Relaxed structures from a DFT study of the gas-phase reaction Ru(C2H5)Cp(CO)2 + SiF(OSiH3)3 → RuCpF(CO)2 + Si(OSiH3)3(CH2CH3); second reactant: a molecular model of a fluoride, surface modeled: silica

They can include metastable forms and fragments. Learned potentials proposed many of the starting structures.

A free molecule (7 C, 1 F, 5 H, 2 O and 1 Ru atoms, singlet), relaxed in ωB97X-D3(BJ):
16
pbc="F F F"
Ru -0.144 -0.258 -0.685
C -0.887 1.133 0.896
H -1.643 1.9 0.738
C 0.54 1.284 0.725
H 1.056 2.192 0.418
C 1.156 0.049 1.061
H 2.227 -0.153 1.055
C 0.119 -0.881 1.444
H 0.26 -1.909 1.773
C -1.121 -0.195 1.344
H -2.102 -0.648 1.48
C 0.986 -1.495 -1.555
O 1.705 -2.238 -2.037
C -0.199 0.87 -2.198
O -0.216 1.594 -3.079
F -1.737 -1.245 -1.38

The reactants' complex (9 C, 1 F, 19 H, 5 O, 1 Ru and 4 Si atoms, singlet), relaxed in ωB97X-D3(BJ):
39
pbc="F F F"
Ru -2.118 -0.626 -0.986
C -0.286 -1.335 -1.805
H 0.412 -1.428 -0.96
H -0.488 -2.358 -2.165
C 0.382 -0.537 -2.922
H -0.238 -0.494 -3.832
H 0.582 0.505 -2.625
H 1.35 -0.984 -3.212
C -2.153 -1.201 1.195
H -1.451 -0.813 1.93
C -3.432 -0.629 0.858
H -3.86 0.275 1.288
C -4.032 -1.454 -0.124
H -5.006 -1.293 -0.587
C -3.133 -2.542 -0.411
H -3.317 -3.364 -1.1
C -1.99 -2.384 0.427
H -1.114 -3.03 0.445
C -2.711 -0.344 -2.728
O -3.114 -0.192 -3.792
C -1.376 1.075 -0.884
O -0.936 2.132 -0.781
F 1.157 -1.305 1.614
Si 1.531 0.238 1.555
O 1.837 0.614 0.022
Si 2.799 1.563 -0.914
H 3.567 0.704 -1.844
H 1.961 2.522 -1.668
H 3.739 2.31 -0.035
O 0.266 1.046 2.139
Si -0.14 2.622 2.399
H 0.65 3.499 1.499
H 0.154 2.968 3.811
H -1.59 2.775 2.139
O 2.826 0.503 2.484
Si 4.457 0.287 2.408
H 4.861 -0.71 3.427
H 5.122 1.584 2.676
H 4.831 -0.201 1.055
